Relaxed structures from a DFT study of one H2 molecule in amorphous HfSiO4

They can include metastable forms, forms that only their symmetry keeps from distorting, and reference structures, such as a clean host or a free molecule. Many lattices were held, and may come from another functional. Learned potentials proposed many of the starting structures, and made any amorphous part.

A cell of the film with one added H2 (2 H, 18 Hf, 72 O and 18 Si atoms), relaxed in r2SCAN+rVV10:
110
Lattice="11.2157 -0.1662 -0.1465 -0.1664 11.2739 -0.4924 -0.1392 -0.4889 11.7162" pbc="T T T"
O 2.541 9.441 -0.398
Si 8.043 10.33 -0.15
O -0.008 6.448 -0.133
O 6.967 9.045 -0.13
Si 9.189 3.069 0.016
O 8.498 6.803 -0.017
Si 2.21 2.154 0.31
O 5.729 5.079 0.32
Hf 6.088 7.214 0.328
O 1.088 3.293 0.362
O 7.65 3.5 0.375
O 9.546 10.213 0.396
O 7.505 0.308 1.037
Hf 0.153 4.854 1.021
O 4.582 8.051 1.118
O 0.912 8.425 1.082
O 9.902 2.961 1.49
Hf 2.91 9.064 1.539
Si 8.704 6.797 1.592
Hf 10.75 9.466 1.729
Hf 5.744 0.658 1.824
O 3.798 10.906 1.827
O 2.575 1.82 1.88
O 5.709 2.561 1.963
O 7.166 6.425 2.044
O 9.75 5.629 2.141
O 1.565 5.713 2.076
O 9.321 8.121 2.233
O 1.355 10.69 2.207
Hf 6.308 4.375 2.321
Si 2.699 0.561 2.853
O 2.638 7.994 3.178
O 4.815 4.794 3.436
Si 1.817 6.643 3.365
Hf 9.844 2.536 3.53
O 6.119 0.23 3.729
O 7.751 4.037 3.732
O 10.452 9.967 3.65
Si 10.291 5.732 3.762
O 0.063 1.518 3.906
O 10.834 4.256 3.933
O 0.281 7.054 3.873
O 8.486 1.231 4.058
O 2.762 0.806 4.426
O 2.525 5.741 4.499
Si 4.064 5.344 4.749
O 9.299 6.497 4.732
Si 7.089 0.906 4.808
Hf 10.117 8.391 4.929
Hf 0.974 0.131 5.045
O 4.926 6.66 5.149
O 8.275 8.996 5.146
O 6.545 2.368 5.34
Si 7.476 3.694 5.326
O 1.069 9.462 5.296
O 9.017 3.331 5.846
O 5.629 9.142 5.76
O 4.002 4.253 5.937
Si 7.144 9.713 6.015
O 7.27 0.012 6.157
O 6.89 4.811 6.313
Si 4.917 7.798 6.267
O 0.693 6.784 6.676
O 0.934 1.015 6.761
O 3.426 7.942 6.888
O 10.444 8.681 6.92
Hf 1.462 8.645 7.027
O 0.026 4.177 7.227
Si 9.69 3.573 7.338
H 6.365 2.274 7.537
Si 3.594 4.207 7.494
O 5.777 7.274 7.588
O 7.494 9.397 7.598
Si 0.767 5.553 7.696
O 3.087 2.787 7.938
O 2.417 5.34 7.871
O 1.807 10.429 8.036
O 8.959 4.812 8.132
O 9.46 2.201 8.163
Hf 6.836 5.508 8.166
H 6.543 2.335 8.259
Hf 1.928 1.243 8.411
O 4.768 4.965 8.355
Hf 9.436 9.121 8.578
O 10.203 -0.305 8.974
Hf 3.733 6.862 9.021
O 8.049 7.096 8.963
O 1.984 8.13 9.004
O 0.189 5.91 9.164
O 3.836 0.645 9.33
Si 10.174 1.27 9.305
Hf 6.48 8.519 9.301
O 4.524 8.938 9.304
O 0.476 1.984 9.498
Hf 2.881 10.12 9.766
O 7.171 4.469 9.87
O 10.393 7.917 9.889
O 7.943 9.873 9.931
Hf 9.525 5.807 10
O 5.619 6.728 10.048
O 5.724 2.337 10.352
Si 4.463 1.375 10.639
O 2.785 6.282 10.588
O 9.298 1.372 10.708
Hf 1.081 7.362 10.749
Si 6.422 3.627 10.999
O 9.695 3.896 11.037
O 1.85 0.286 11.195
O 3.381 2.363 11.335
O 4.721 0.053 11.576

A cell of the film with one added H2 (2 H, 18 Hf, 72 O and 18 Si atoms), relaxed in r2SCAN+rVV10:
110
Lattice="11.2157 -0.1662 -0.1465 -0.1664 11.2739 -0.4924 -0.1392 -0.4889 11.7162" pbc="T T T"
O 2.551 9.478 -0.371
O -0.002 6.482 -0.098
O 6.988 9.079 -0.105
Si 8.066 10.363 -0.12
Si 9.226 3.074 0.032
O 8.514 6.832 0.017
Si 2.251 2.194 0.296
O 5.828 5.106 0.306
Hf 6.123 7.24 0.345
O 1.143 3.347 0.378
O 7.675 3.46 0.355
O 9.573 10.237 0.412
H 3.63 4.82 0.8
Hf 0.154 4.878 1.045
O 7.535 0.33 1.093
O 4.6 8.054 1.139
O 0.937 8.448 1.111
O 9.928 2.994 1.516
H 3.382 4.891 1.495
Si 8.72 6.832 1.628
Hf 2.939 9.083 1.558
Hf 10.776 9.496 1.747
Hf 5.765 0.705 1.849
O 3.828 10.926 1.834
O 2.631 1.846 1.861
O 5.721 2.611 1.965
O 7.179 6.465 2.079
O 9.758 5.662 2.183
O 1.481 5.766 2.166
O 1.375 10.731 2.21
Hf 6.319 4.417 2.347
O 9.341 8.158 2.263
Si 2.729 0.592 2.846
O 2.635 8.039 3.213
Si 1.805 6.699 3.432
O 4.855 4.823 3.5
Hf 9.847 2.577 3.57
O 10.475 10.011 3.663
O 6.111 0.319 3.772
O 7.746 4.061 3.77
Si 10.288 5.773 3.808
O 0.07 1.563 3.942
O 10.822 4.297 3.996
O 0.275 7.105 3.955
O 8.483 1.286 4.115
O 2.786 0.85 4.418
O 2.548 5.785 4.532
Si 4.085 5.386 4.794
O 9.281 6.549 4.755
Si 7.083 0.967 4.868
Hf 10.11 8.442 4.944
Hf 1.005 0.17 5.053
O 4.943 6.706 5.183
O 8.273 9.056 5.165
O 1.076 9.503 5.327
O 6.554 2.417 5.444
Si 7.485 3.736 5.373
O 5.631 9.191 5.792
O 9.032 3.382 5.882
O 4.015 4.295 5.979
Si 7.145 9.76 6.049
O 7.266 0.059 6.206
Si 4.925 7.845 6.299
O 6.908 4.863 6.354
O 0.719 6.799 6.723
O 0.986 1.053 6.769
O 3.434 7.978 6.919
O 10.446 8.694 6.939
Hf 1.461 8.669 7.051
O 0.057 4.195 7.269
Si 9.712 3.618 7.369
Si 3.626 4.235 7.538
O 5.789 7.324 7.619
O 7.503 9.434 7.627
Si 0.795 5.571 7.742
O 2.446 5.363 7.922
O 3.133 2.812 7.982
O 9 4.879 8.145
O 1.802 10.451 8.06
O 9.459 2.253 8.204
Hf 6.864 5.572 8.196
Hf 1.962 1.266 8.429
O 4.803 4.998 8.39
Hf 9.448 9.148 8.6
O 10.208 -0.274 8.958
O 8.074 7.153 8.992
O 2.001 8.158 9.032
Hf 3.754 6.894 9.051
O 0.218 5.929 9.211
O 3.88 0.63 9.319
Si 10.198 1.295 9.312
Hf 6.494 8.567 9.332
O 4.535 8.961 9.345
O 0.498 2.01 9.497
Hf 2.886 10.141 9.779
O 7.239 4.494 9.866
O 10.417 7.948 9.91
Hf 9.543 5.837 10.03
O 7.961 9.919 9.961
O 5.655 6.757 10.065
O 5.756 2.377 10.278
Si 4.517 1.392 10.606
O 2.811 6.319 10.624
O 9.362 1.374 10.738
Hf 1.098 7.388 10.778
Si 6.481 3.631 10.977
O 9.715 3.915 11.06
O 1.872 0.324 11.188
O 3.412 2.376 11.276
O 4.779 0.102 11.584

A cell of the film with one added H2 (2 H, 18 Hf, 72 O and 18 Si atoms), relaxed in r2SCAN+rVV10:
110
Lattice="11.2157 -0.1662 -0.1465 -0.1664 11.2739 -0.4924 -0.1392 -0.4889 11.7162" pbc="T T T"
O 2.486 9.408 -0.406
O -0.033 6.395 -0.143
O 6.927 8.99 -0.15
Si 8 10.278 -0.142
Si 9.152 3.023 0.003
O 8.466 6.754 -0.034
Si 2.192 2.112 0.299
O 7.607 3.438 0.343
O 5.695 5.027 0.284
Hf 6.049 7.158 0.312
O 1.066 3.246 0.361
O 9.507 10.161 0.395
Hf 0.12 4.803 1.015
O 7.46 0.233 1.083
O 4.522 7.977 1.083
O 0.875 8.367 1.079
O 9.854 2.914 1.482
Hf 2.866 9.006 1.525
Si 8.668 6.738 1.573
Hf 10.711 9.408 1.723
Hf 5.693 0.625 1.834
O 3.762 10.841 1.824
O 2.561 1.762 1.866
O 5.655 2.531 1.908
O 7.133 6.35 2.018
O 9.717 5.579 2.129
O 1.531 5.665 2.072
O 9.274 8.066 2.217
O 1.31 10.642 2.193
Hf 6.26 4.33 2.304
Si 2.662 0.504 2.843
H 6.223 8.981 2.823
H 6.963 8.936 2.909
O 2.607 7.946 3.175
O 4.766 4.755 3.419
Si 1.782 6.596 3.36
Hf 9.782 2.494 3.529
O 10.409 9.906 3.643
O 7.678 3.983 3.741
Si 10.257 5.687 3.75
O 5.999 0.319 3.774
O -0.007 1.464 3.905
O 10.794 4.207 3.914
O 0.246 7.009 3.863
O 8.407 1.216 4.08
O 2.711 0.758 4.415
O 2.485 5.696 4.497
Si 4.026 5.3 4.74
O 9.264 6.45 4.72
Si 7.017 0.912 4.856
Hf 10.091 8.338 4.938
Hf 0.924 0.085 5.035
O 4.888 6.615 5.143
O 8.253 8.954 5.164
Si 7.441 3.678 5.35
O 1.022 9.418 5.292
O 6.519 2.356 5.467
O 5.601 9.095 5.745
O 8.995 3.327 5.838
O 3.971 4.207 5.926
Si 7.11 9.67 6.019
O 7.223 -0.034 6.163
O 6.87 4.814 6.321
Si 4.88 7.758 6.256
O 0.658 6.743 6.662
O 0.9 0.97 6.75
O 3.39 7.909 6.875
O 10.412 8.631 6.931
Hf 1.426 8.605 7.024
O 0.004 4.135 7.227
Si 9.664 3.548 7.333
Si 3.565 4.165 7.485
O 5.734 7.247 7.586
O 7.453 9.362 7.604
Si 0.741 5.516 7.686
O 3.048 2.751 7.934
O 2.392 5.307 7.856
O 1.762 10.388 8.031
O 8.942 4.793 8.126
O 9.41 2.175 8.153
Hf 6.806 5.497 8.173
O 4.741 4.922 8.343
Hf 1.889 1.203 8.403
Hf 9.396 9.08 8.581
O 10.151 -0.341 8.95
Hf 3.702 6.821 9.008
O 8.022 7.077 8.96
O 1.952 8.087 8.994
O 0.167 5.876 9.156
O 3.799 0.595 9.315
Si 10.128 1.231 9.287
Hf 6.441 8.491 9.303
O 4.483 8.893 9.311
O 0.431 1.944 9.48
O 7.15 4.42 9.845
Hf 2.841 10.079 9.757
O 10.363 7.877 9.891
O 7.903 9.847 9.939
Hf 9.5 5.766 9.993
O 5.597 6.679 10.029
O 5.69 2.296 10.276
Si 4.44 1.332 10.613
O 2.758 6.244 10.578
O 9.263 1.325 10.696
Hf 1.05 7.315 10.739
Si 6.387 3.571 10.962
O 9.663 3.85 11.032
O 1.819 0.252 11.177
O 3.36 2.321 11.319
O 4.699 0.019 11.564

A cell of the film with one added H2 (2 H, 18 Hf, 72 O and 18 Si atoms), relaxed in r2SCAN+rVV10:
110
Lattice="11.5174 -0.1137 0.3405 -0.1137 11.4599 0.1998 0.3405 0.1998 11.2879" pbc="T T T"
O 4.521 0.006 1.008
O 0.667 8.419 0.955
Hf 1.201 1.516 1.287
O 8.548 2.226 1.326
O 9.603 9.01 1.251
O 8.193 11.253 1.258
O 0.949 3.488 1.372
O 11.103 0.345 1.49
Si 8.477 3.893 1.505
Si 10.687 7.784 1.452
H 4.689 2.982 1.835
O 9.99 4.269 1.907
O 7.476 6.986 1.946
O 3.363 9.257 2.082
O 2.494 6.287 2.156
Hf 7.671 9.204 2.186
Si 4.42 10.401 2.427
Hf 1.87 8.156 2.476
H 4.473 3.019 2.551
O 5.866 9.746 2.596
Hf 9.597 0.587 2.692
Si 11.276 3.708 2.736
O 7.479 4.154 2.76
O 2.104 0.995 2.904
O 10.529 7.086 2.908
O 4.973 6.286 3.231
O 10.943 2.255 3.449
Si 3.409 5.926 3.428
Hf 6.884 6.229 3.726
O 8.185 10.685 3.717
O 0.947 9.361 3.754
O 4.089 11.136 3.849
O 11.466 4.838 3.878
O 7.777 8.177 4.066
Si 2.984 0.624 4.187
O 8.673 1.667 4.22
O 3.012 4.59 4.206
Si 10.397 6.048 4.178
O 8.857 5.542 4.366
O 2.867 7.238 4.39
O 10.817 11.319 4.647
Hf 7.873 3.556 4.797
O 3.625 1.874 4.95
O 6.267 4.708 4.909
Si 0.452 10.365 4.87
Hf 7.295 0.223 5.038
O 6.531 2.092 5.351
O 1.78 11.276 5.418
O 10.913 6.76 5.504
Hf 10.586 1.579 5.615
Si 7.575 8.336 5.678
O 0.875 2.339 5.789
O 9.757 3.477 5.836
O 3.937 9.104 5.827
Hf 2.519 3.608 5.86
O 6.705 6.994 5.893
Si 3.175 7.672 5.925
O 6.545 9.602 5.984
O 8.686 0.189 6.349
O 5.229 11.489 6.363
O 11.353 9.418 6.472
O 4.487 3.938 6.597
O 8.832 8.611 6.604
Hf 4.983 1.987 6.74
O 1.765 7.705 6.726
Si 5.045 9.915 6.67
Hf 5.83 5.383 6.847
O 4.059 6.63 6.822
O 7.739 4.332 6.885
O 1.804 4.946 7.036
O 11.068 0.329 7.187
Si 9.298 4.133 7.295
Hf 11.281 7.44 7.297
O 3.054 2.017 7.391
Hf 1.478 0.853 7.477
Hf 9.657 10.236 7.609
O 9.912 5.513 7.896
O 6.264 2.333 8.216
O 9.72 2.867 8.234
O 4.782 9.684 8.229
Hf 2.412 6.29 8.413
O 2.272 10.675 8.364
O 5.979 5.491 8.819
O 0.429 6.559 8.764
O 10.482 8.64 8.761
O 0.561 1.937 8.851
O 2.898 8.104 9.127
Si 3.326 9.634 9.073
O 8.79 10.448 9.36
Si 10.668 2.501 9.539
O 3.468 5.192 9.648
O 4.87 0.974 9.787
Si 5.961 2.162 9.783
O 8.581 7.067 9.858
Hf 10.264 5.762 9.984
Si 5.015 5.049 10.066
O 10.806 3.907 10.326
O 9.821 1.418 10.392
O 5.376 3.506 10.465
Hf 9.3 8.923 10.455
O 3.641 10.176 10.568
O 7.217 1.675 10.676
Si 4.003 0.213 10.911
O 2.641 1.032 11.134
O 5.469 6.022 11.288
Si 8.579 1.298 11.392
Hf 7.27 6.753 11.376
O 7.524 8.838 11.444
O 8.437 4.978 11.479
O 10.606 7.096 11.456

A cell of the film with one added H2 (2 H, 18 Hf, 72 O and 18 Si atoms), relaxed in r2SCAN+rVV10:
110
Lattice="11.5174 -0.1137 0.3405 -0.1137 11.4599 0.1998 0.3405 0.1998 11.2879" pbc="T T T"
O 4.478 -0.014 1.023
O 0.67 8.43 0.957
O 9.603 9.019 1.248
Hf 1.194 1.536 1.285
O 8.567 2.239 1.319
O 8.191 11.268 1.263
O 0.94 3.508 1.353
O 11.107 0.351 1.479
Si 8.476 3.903 1.506
Si 10.689 7.796 1.451
O 9.984 4.293 1.913
O 7.472 6.994 1.947
O 3.407 9.175 2.052
O 2.48 6.27 2.158
Hf 7.674 9.213 2.19
Si 4.399 10.366 2.43
Hf 1.871 8.143 2.476
H 6.386 0.998 2.621
O 5.877 9.784 2.618
Hf 9.61 0.594 2.689
Si 11.276 3.725 2.728
O 7.471 4.151 2.76
O 2.095 1.036 2.911
O 10.534 7.102 2.911
H 6.033 1.479 3.08
O 4.968 6.278 3.222
O 10.95 2.267 3.436
Si 3.406 5.914 3.424
Hf 6.878 6.233 3.726
O 8.218 10.68 3.712
O 0.979 9.38 3.751
O 4.004 11.069 3.847
O 11.468 4.85 3.875
O 7.775 8.179 4.066
Si 2.964 0.623 4.189
O 8.684 1.682 4.216
O 3.02 4.572 4.195
Si 10.397 6.058 4.176
O 8.856 5.551 4.36
O 2.864 7.223 4.389
O 10.824 11.33 4.635
Hf 7.886 3.568 4.805
O 3.645 1.861 4.94
O 6.271 4.71 4.909
Si 0.45 10.37 4.866
Hf 7.291 0.237 5.005
O 6.563 2.111 5.401
O 1.76 11.292 5.431
O 10.91 6.766 5.505
Hf 10.585 1.585 5.61
Si 7.571 8.338 5.678
O 0.876 2.343 5.783
O 9.768 3.49 5.839
O 3.94 9.092 5.824
Hf 2.528 3.6 5.856
O 6.694 6.998 5.888
Si 3.172 7.665 5.922
O 6.547 9.609 5.976
O 8.679 0.18 6.323
O 5.226 11.494 6.322
O 11.339 9.421 6.457
O 4.494 3.93 6.598
O 8.825 8.6 6.612
O 1.76 7.704 6.719
Si 5.044 9.923 6.653
Hf 4.991 1.98 6.753
Hf 5.83 5.383 6.847
O 4.056 6.622 6.819
O 7.747 4.35 6.887
O 1.813 4.94 7.03
O 11.055 0.337 7.183
Si 9.305 4.148 7.297
Hf 11.276 7.446 7.298
O 3.054 2.008 7.383
Hf 1.469 0.855 7.469
Hf 9.644 10.24 7.6
O 9.92 5.527 7.899
O 6.261 2.335 8.235
O 9.718 2.881 8.236
O 4.775 9.72 8.215
Hf 2.412 6.288 8.408
O 2.254 10.672 8.355
O 0.559 1.946 8.844
O 5.979 5.49 8.819
O 0.431 6.564 8.765
O 10.486 8.654 8.761
O 2.912 8.105 9.108
Si 3.319 9.642 9.059
O 8.776 10.45 9.351
Si 10.667 2.509 9.537
O 3.468 5.197 9.648
O 4.869 0.978 9.808
Si 5.955 2.17 9.802
O 8.585 7.078 9.861
Hf 10.267 5.77 9.99
Si 5.014 5.056 10.069
O 10.805 3.913 10.33
O 9.818 1.421 10.381
O 5.37 3.515 10.48
Hf 9.299 8.935 10.451
O 3.621 10.182 10.556
O 7.212 1.686 10.697
Si 3.984 0.213 10.914
O 2.628 1.044 11.13
O 5.467 6.037 11.285
Si 8.584 1.31 11.392
Hf 7.269 6.765 11.376
O 7.524 8.85 11.447
O 8.434 4.989 11.481
O 10.611 7.102 11.46

A cell of the film with one added H2 (2 H, 18 Hf, 72 O and 18 Si atoms), relaxed in r2SCAN+rVV10:
110
Lattice="11.5174 -0.1137 0.3405 -0.1137 11.4599 0.1998 0.3405 0.1998 11.2879" pbc="T T T"
O 4.503 -0.005 1.01
O 0.683 8.43 0.978
Hf 1.199 1.532 1.276
O 8.532 2.253 1.317
O 9.622 9.023 1.281
O 8.203 11.272 1.281
O 0.932 3.501 1.361
O 11.108 0.355 1.486
Si 8.462 3.919 1.501
Si 10.702 7.795 1.473
O 9.976 4.287 1.914
O 7.435 6.999 1.936
O 3.41 9.215 2.086
O 2.491 6.281 2.16
Hf 7.682 9.214 2.204
Si 4.423 10.398 2.436
Hf 1.889 8.155 2.493
O 5.888 9.794 2.629
Hf 9.609 0.591 2.699
Si 11.264 3.718 2.733
O 7.465 4.171 2.761
O 2.093 1.024 2.903
O 10.532 7.094 2.925
O 4.962 6.285 3.25
O 10.936 2.265 3.448
Si 3.4 5.912 3.434
Hf 6.877 6.229 3.723
O 8.215 10.681 3.736
O 0.97 9.375 3.761
O 4.053 11.13 3.845
O 11.462 4.841 3.882
O 7.77 8.171 4.08
Si 2.968 0.636 4.185
O 8.674 1.673 4.22
O 3.004 4.57 4.198
Si 10.396 6.051 4.189
O 8.853 5.547 4.371
O 2.848 7.214 4.404
O 10.822 11.328 4.648
Hf 7.874 3.563 4.801
O 3.621 1.88 4.946
O 6.267 4.711 4.918
Si 0.453 10.371 4.875
Hf 7.303 0.223 5.035
O 6.535 2.095 5.345
O 1.772 11.29 5.426
O 10.91 6.754 5.522
Hf 10.579 1.583 5.622
Si 7.57 8.329 5.694
O 0.866 2.346 5.798
O 9.753 3.483 5.848
O 3.939 9.087 5.807
Hf 2.516 3.604 5.861
O 6.701 6.99 5.915
Si 3.171 7.66 5.933
O 6.545 9.599 6.003
O 5.224 11.491 6.316
O 8.685 0.195 6.354
O 11.347 9.42 6.468
O 4.484 3.934 6.601
O 8.828 8.606 6.62
Si 5.029 9.924 6.648
Hf 4.981 1.981 6.725
O 1.764 7.706 6.738
O 4.059 6.627 6.838
O 7.733 4.33 6.896
Hf 5.83 5.374 6.858
O 1.811 4.946 7.04
O 11.059 0.335 7.194
Si 9.293 4.138 7.31
Hf 11.282 7.444 7.31
O 3.056 2.003 7.389
Hf 1.462 0.865 7.488
Hf 9.654 10.236 7.617
O 9.899 5.517 7.918
O 6.263 2.299 8.206
O 9.713 2.87 8.246
O 4.723 9.744 8.204
Hf 2.41 6.28 8.427
O 2.207 10.668 8.386
O 5.968 5.458 8.84
O 0.427 6.556 8.774
O 10.501 8.657 8.773
O 0.559 1.959 8.861
O 2.904 8.099 9.125
Si 3.285 9.642 9.07
O 8.791 10.447 9.369
H 5.884 7.707 9.502
Si 10.661 2.51 9.552
O 3.466 5.186 9.669
O 4.879 0.921 9.776
Si 5.959 2.119 9.771
H 6.078 8.354 9.836
O 8.598 7.098 9.879
Hf 10.258 5.774 10.008
Si 5.008 4.998 10.092
O 10.791 3.915 10.343
O 9.825 1.418 10.403
O 5.343 3.446 10.455
Hf 9.33 8.94 10.479
O 3.61 10.164 10.572
O 7.219 1.649 10.666
Si 3.993 0.201 10.91
O 2.645 1.045 11.125
O 5.482 5.927 11.338
Si 8.579 1.307 11.401
Hf 7.232 6.792 11.353
O 8.431 5.02 11.481
O 10.63 7.115 11.47
O 7.558 8.889 11.476

A cell of the film with one added H2 (2 H, 18 Hf, 72 O and 18 Si atoms), relaxed in r2SCAN+rVV10:
110
Lattice="11.5174 -0.1137 0.3405 -0.1137 11.4599 0.1998 0.3405 0.1998 11.2879" pbc="T T T"
O 4.531 -0.027 1.02
O 0.699 8.389 0.969
Hf 1.215 1.466 1.297
O 8.571 2.186 1.322
O 9.627 8.945 1.323
O 8.231 11.207 1.255
O 0.974 3.439 1.366
O 11.124 0.283 1.48
Si 8.504 3.854 1.505
Si 10.726 7.734 1.48
O 10.016 4.222 1.92
O 7.495 6.945 1.945
O 3.392 9.209 2.084
O 2.522 6.235 2.159
Hf 7.694 9.157 2.189
Si 4.441 10.359 2.432
Hf 1.901 8.106 2.484
O 5.888 9.711 2.595
Hf 9.623 0.532 2.695
Si 11.304 3.652 2.737
O 7.501 4.112 2.758
O 2.133 0.954 2.908
O 10.606 7.013 2.926
O 4.999 6.235 3.234
O 10.979 2.189 3.434
Si 3.436 5.873 3.43
Hf 6.911 6.179 3.723
O 8.203 10.644 3.72
O 0.986 9.317 3.758
O 11.497 4.76 3.899
O 4.11 11.089 3.857
O 7.801 8.128 4.064
Si 3.008 0.581 4.193
O 8.704 1.626 4.216
O 3.04 4.534 4.202
Si 10.438 5.98 4.192
O 8.889 5.493 4.365
O 2.894 7.182 4.396
O 10.842 11.267 4.646
Hf 7.905 3.512 4.8
O 6.299 4.661 4.911
Si 0.48 10.316 4.873
Hf 7.32 0.182 5.04
O 3.651 1.829 4.956
O 6.56 2.05 5.353
O 1.802 11.233 5.424
O 10.951 6.689 5.519
Hf 10.609 1.526 5.619
Si 7.594 8.29 5.673
O 0.899 2.292 5.792
O 9.787 3.428 5.843
O 3.967 9.058 5.822
Hf 2.542 3.563 5.861
O 6.724 6.949 5.888
Si 3.206 7.626 5.927
O 6.571 9.56 5.984
O 8.717 0.151 6.345
O 5.255 11.447 6.364
O 11.379 9.363 6.466
O 4.512 3.897 6.598
O 8.855 8.562 6.592
Hf 5.008 1.946 6.74
O 1.801 7.665 6.734
Si 5.07 9.873 6.668
Hf 5.861 5.338 6.847
O 4.091 6.588 6.83
O 7.771 4.288 6.884
O 1.835 4.907 7.035
O 11.095 0.275 7.186
Si 9.328 4.087 7.302
Hf 11.319 7.384 7.303
O 3.079 1.973 7.394
Hf 1.503 0.81 7.475
Hf 9.679 10.179 7.596
O 9.944 5.463 7.91
O 6.285 2.291 8.22
O 9.742 2.818 8.24
O 4.803 9.643 8.226
Hf 2.45 6.246 8.416
O 2.291 10.628 8.372
O 10.51 8.589 8.744
O 0.587 1.893 8.85
O 6.032 5.454 8.815
O 0.467 6.515 8.773
O 2.925 8.062 9.14
Si 3.353 9.592 9.076
O 8.808 10.395 9.343
Si 10.695 2.458 9.542
O 3.521 5.151 9.64
O 4.882 0.954 9.802
Si 5.989 2.127 9.789
O 8.646 7.049 9.868
Hf 10.301 5.726 9.999
Si 5.067 5.017 10.065
O 10.834 3.863 10.331
O 9.855 1.369 10.397
H 11.575 10.086 10.43
O 5.432 3.479 10.476
Hf 9.379 8.916 10.466
O 3.674 10.14 10.568
O 7.248 1.618 10.668
Si 4.021 0.177 10.918
H 11.265 10.555 10.938
O 2.647 0.977 11.139
O 5.514 6.007 11.275
Si 8.607 1.255 11.392
Hf 7.318 6.735 11.364
O 7.588 8.813 11.444
O 8.478 4.95 11.481
O 10.659 7.059 11.472

A cell of the film with one added H2 (2 H, 18 Hf, 72 O and 18 Si atoms), relaxed in r2SCAN+rVV10:
110
Lattice="11.5174 -0.1137 0.3405 -0.1137 11.4599 0.1998 0.3405 0.1998 11.2879" pbc="T T T"
O 0.663 8.453 0.943
O 4.525 0.045 1.003
Hf 1.192 1.533 1.28
O 8.546 2.267 1.309
O 9.601 9.065 1.26
O 8.19 11.294 1.252
O 0.949 3.508 1.36
Si 10.677 7.832 1.442
O 11.097 0.362 1.488
Si 8.478 3.934 1.488
O 9.994 4.306 1.888
O 7.473 7.028 1.934
O 3.346 9.307 2.078
O 2.501 6.331 2.152
Hf 7.666 9.242 2.179
Si 4.418 10.438 2.422
Hf 1.862 8.194 2.471
O 5.857 9.769 2.589
Hf 9.589 0.621 2.686
Si 11.274 3.738 2.722
O 7.477 4.193 2.743
O 2.111 1.028 2.892
O 10.531 7.114 2.889
O 4.976 6.333 3.225
O 10.938 2.287 3.434
Si 3.414 5.969 3.425
Hf 6.888 6.27 3.715
O 0.934 9.4 3.742
O 8.174 10.725 3.711
O 4.096 11.177 3.845
O 11.468 4.87 3.862
O 7.787 8.215 4.059
Si 2.987 0.661 4.179
O 8.67 1.704 4.212
O 3.018 4.629 4.194
Si 10.399 6.08 4.163
O 8.858 5.577 4.349
O 2.864 7.278 4.386
O 10.812 11.361 4.641
Hf 7.87 3.591 4.782
O 3.623 1.912 4.941
O 6.268 4.75 4.895
Si 0.449 10.408 4.86
Hf 7.292 0.261 5.034
O 6.521 2.128 5.327
O 1.78 11.312 5.407
O 10.915 6.794 5.488
Hf 10.581 1.617 5.614
Si 7.581 8.373 5.671
O 0.874 2.375 5.777
O 9.757 3.518 5.819
Hf 2.518 3.647 5.848
O 3.94 9.142 5.816
O 6.709 7.032 5.882
Si 3.174 7.713 5.92
O 6.551 9.638 5.982
O 5.343 0.063 6.163
O 8.686 0.236 6.342
O 11.352 9.464 6.461
O 4.487 3.977 6.585
O 8.839 8.646 6.598
Hf 4.981 2.025 6.725
O 1.764 7.747 6.72
Si 5.048 9.948 6.666
Hf 5.83 5.422 6.832
O 4.057 6.671 6.819
O 7.731 4.347 6.862
O 1.801 4.985 7.021
O 11.07 0.368 7.185
Si 9.289 4.161 7.282
Hf 11.273 7.493 7.277
O 3.054 2.056 7.38
Hf 1.482 0.89 7.47
Hf 9.654 10.281 7.607
O 9.884 5.543 7.889
O 6.267 2.355 8.198
O 9.725 2.889 8.21
O 4.78 9.706 8.222
Hf 2.402 6.324 8.403
O 2.278 10.712 8.36
O 0.405 6.608 8.721
O 0.569 1.981 8.842
O 6.051 5.526 8.798
O 10.481 8.692 8.752
O 2.886 8.137 9.131
Si 3.326 9.666 9.069
O 8.789 10.497 9.355
Si 10.671 2.54 9.522
O 3.531 5.202 9.55
O 4.866 1.019 9.784
Si 5.972 2.193 9.767
O 8.574 7.119 9.838
Si 5.06 5.082 10.023
Hf 10.256 5.81 9.964
O 10.8 3.953 10.298
O 9.835 1.457 10.387
O 5.417 3.548 10.45
Hf 9.301 8.967 10.449
O 7.229 1.693 10.649
O 3.653 10.21 10.561
Si 4.008 0.248 10.906
O 2.638 1.054 11.13
H 1.437 6.332 11.088
H 1.549 5.605 11.228
O 5.47 6.07 11.25
Si 8.586 1.333 11.378
Hf 7.271 6.799 11.358
O 10.574 7.177 11.429
O 7.525 8.883 11.436
O 8.443 5.027 11.465
